Relaxed structures: amorphous Si50K30P11Na9 oxide

A learned potential made each cell by melting and quenching, and DFT then relaxed it at 0 K.

A cell of the glass, with its volume free (K12Na3O60P5Si20), relaxed in r2SCAN+rVV10:
100
Lattice="11.6678 0 0 0 11.6678 0 0 0 11.6678" pbc="T T T"
O 8.338 6.552 0.04
Si 4.25 2.362 0.146
O 2.787 3.142 0.097
O 3.936 0.791 0.213
K 7.317 9.228 0.256
P 3.819 8.682 0.502
O 1.078 4.686 0.933
O 10.138 4.844 0.928
O 2.42 8.425 0.907
P 1.86 3.37 1.328
Si 9.338 6.267 1.308
O 10.44 7.522 1.27
O 8.675 11.202 1.275
O 5.033 2.854 1.438
O 0.955 2.253 1.633
O 4.854 8.775 1.663
O 10.959 10.082 1.735
K 1.605 11.291 2.171
P 9.61 10.767 2.346
O 2.793 3.786 2.484
Si 10.644 8.585 2.508
O 8.702 6.197 2.733
Si 4.44 3.516 2.828
O 5.084 5.021 2.817
K 1.836 6.608 2.808
O 9.163 9.314 2.959
O 9.944 0.072 3.426
K 7.499 4.005 3.367
Si 4.69 8.933 3.409
O 11.602 8.181 3.662
O 3.489 9.943 3.665
K 11.27 2.454 3.808
O 4.217 7.37 3.787
O 4.764 2.529 3.992
O 6.115 9.264 4.035
Na 4.1 0.402 4.05
Si 4.908 5.946 4.2
Na 7.755 7.589 4.246
O 1.936 0.937 4.461
O 1.053 4.974 4.788
O 3.749 5.008 4.895
O 6.233 6.009 5.036
K 10.434 5.954 4.99
K 7.754 11.269 5.016
O 9.362 3.54 5.117
K 1.371 9.829 5.245
Si 2.328 4.693 5.641
O 7.198 2.378 5.775
Si 1.829 1.61 5.868
Na 5.247 3.403 6.002
O 2.431 3.109 6.122
P 8.565 2.838 6.165
O 0.242 1.633 6.336
O 8.884 7.383 6.47
O 9.324 1.499 6.594
K 6.375 8.112 6.8
O 2.532 0.654 7.039
O 2.578 5.655 6.967
Si 10.732 1.155 7.305
O 8.333 10.34 7.408
O 8.579 3.717 7.466
O 10.716 11.218 7.557
Si 9.613 7.447 7.844
O 10.97 6.502 7.971
O 4.233 2.273 8.136
O 10.311 8.927 8.182
P 9.563 10.315 8.258
O 6.178 3.956 8.4
Si 3.1 5.992 8.439
Si 2.999 1.253 8.46
O 0.52 4.26 8.551
O 4.246 7.132 8.575
O 10.9 1.911 8.73
Si 7.708 3.456 8.863
Si 0.303 5.808 9.001
Si 4.798 3.487 9.07
K 6.503 11.471 9.051
O 1.81 2.063 9.229
O 3.693 4.655 9.155
O 1.748 6.531 9.185
O 8.708 7.135 9.173
Si 0.404 2.848 9.326
O 3.566 0.071 9.408
O 7.771 2.006 9.421
O 6.008 8.945 9.479
O 9.423 10.696 9.697
Si 5.277 7.604 9.791
O 8.282 4.61 9.885
O 6.316 6.359 10.045
Si 7.915 6.156 10.182
O 5.049 2.833 10.519
O 11.378 5.829 10.531
O 11.529 3.218 10.834
K 0.096 9.146 10.846
Si 3.121 11.344 10.954
K 9.551 1.205 11.097
O 4.373 7.588 11.203
O 1.596 11.209 11.196
O 4.012 10.001 11.351
Si 11.397 4.64 11.624

A cell of the glass, with its volume free (K12Na3O60P5Si20), relaxed in r2SCAN+rVV10:
100
Lattice="11.4812 0 0 0 11.4812 0 0 0 11.4812" pbc="T T T"
O 9.503 1.791 0.118
Si 11.079 1.975 0.068
K 5.404 4.078 0.194
O 0.787 5.319 0.322
O 0.884 9.45 0.345
O 9.762 10.213 0.31
O 0.271 0.514 0.432
Si 7.98 2.414 0.418
O 4.417 6.748 0.516
O 2.623 3.616 0.698
O 8.113 3.92 0.925
P 1.302 4.195 1.146
O 0.208 3.005 1.18
O 8.401 8.146 1.19
O 4.812 8.9 1.632
P 4.022 7.59 1.73
O 7.5 1.494 1.779
O 2.51 7.836 1.769
Si 1.483 9.213 1.866
K 2.56 1.367 2.012
O 5.335 11.349 2.14
O 2.353 10.397 2.376
Si 6.213 1.142 2.623
O 5.106 2.372 2.663
O 1.378 4.567 2.663
O 0.18 8.835 2.722
Si 7.96 8.261 2.754
Si 5.386 9.892 2.893
O 4.424 6.821 2.99
O 7.006 9.548 2.978
Na 8.584 4.073 3.127
O 7.098 6.946 3.135
O 5.927 4.722 3.322
O 9.271 8.3 3.69
Si 4.98 3.509 3.825
Si 5.812 6.269 3.856
Si 1.87 3.776 4.05
Si 10.862 8.311 4.02
O 1.498 2.262 4.129
O 3.506 4.04 4.084
O 6.555 0.844 4.216
O 4.644 9.671 4.243
O 0.024 6.871 4.3
O 10.193 4.544 4.595
O 7.995 2.767 4.916
K 2.455 11.32 4.969
Si 11.319 5.477 5.137
K 3.013 7.73 5.131
O 5.521 2.874 5.234
O 1.357 4.81 5.211
P 6.836 1.942 5.349
O 11.153 9.262 5.287
K 10.528 1.906 5.416
O 5.556 6.421 5.386
K 6.79 10.129 5.958
O 9.226 11.032 6.034
Si 10.365 10.077 6.497
O 6.812 1.304 6.683
K 8.479 4.691 6.742
O 11.08 5.968 6.68
O 3.224 1.373 6.898
K 3.864 4.783 7.058
O 0.163 10.978 7.12
Na 6.11 7.393 7.507
O 3.93 8.041 7.501
O 1.002 2.319 7.631
O 9.988 9.029 7.69
O 8.252 6.947 7.927
O 9.93 2.929 7.988
P 2.402 1.746 8.075
Si 0.268 6.067 8.136
O 1.762 6.704 8.116
O 1.716 9.311 8.437
Si 2.703 8.024 8.472
O 6.981 9.62 8.534
Si 0.915 10.683 8.507
Si 11.351 3.075 8.605
Si 9.388 7.797 8.581
K 8.64 0.704 8.666
K 5.415 1.363 8.844
O 0.486 4.591 8.777
O 1.986 0.399 8.867
O 10.728 6.908 9.036
O 3.057 2.673 9.06
O 4.602 5.66 9.614
O 11.316 10.652 9.72
P 6.228 9.566 9.819
O 5.061 10.469 9.938
O 0.099 2.423 10.09
Na 2.457 4.637 10.087
O 3.155 7.909 10.062
O 5.827 8.042 10.13
O 9.062 8.285 10.133
Si 4.521 7.058 10.313
O 7.004 2.102 10.691
O 7.213 9.894 11.043
K 3.132 10.916 11.225
K 9.696 5.711 11.329
Si 11.271 10.545 11.333
Si 8.614 9.135 11.392
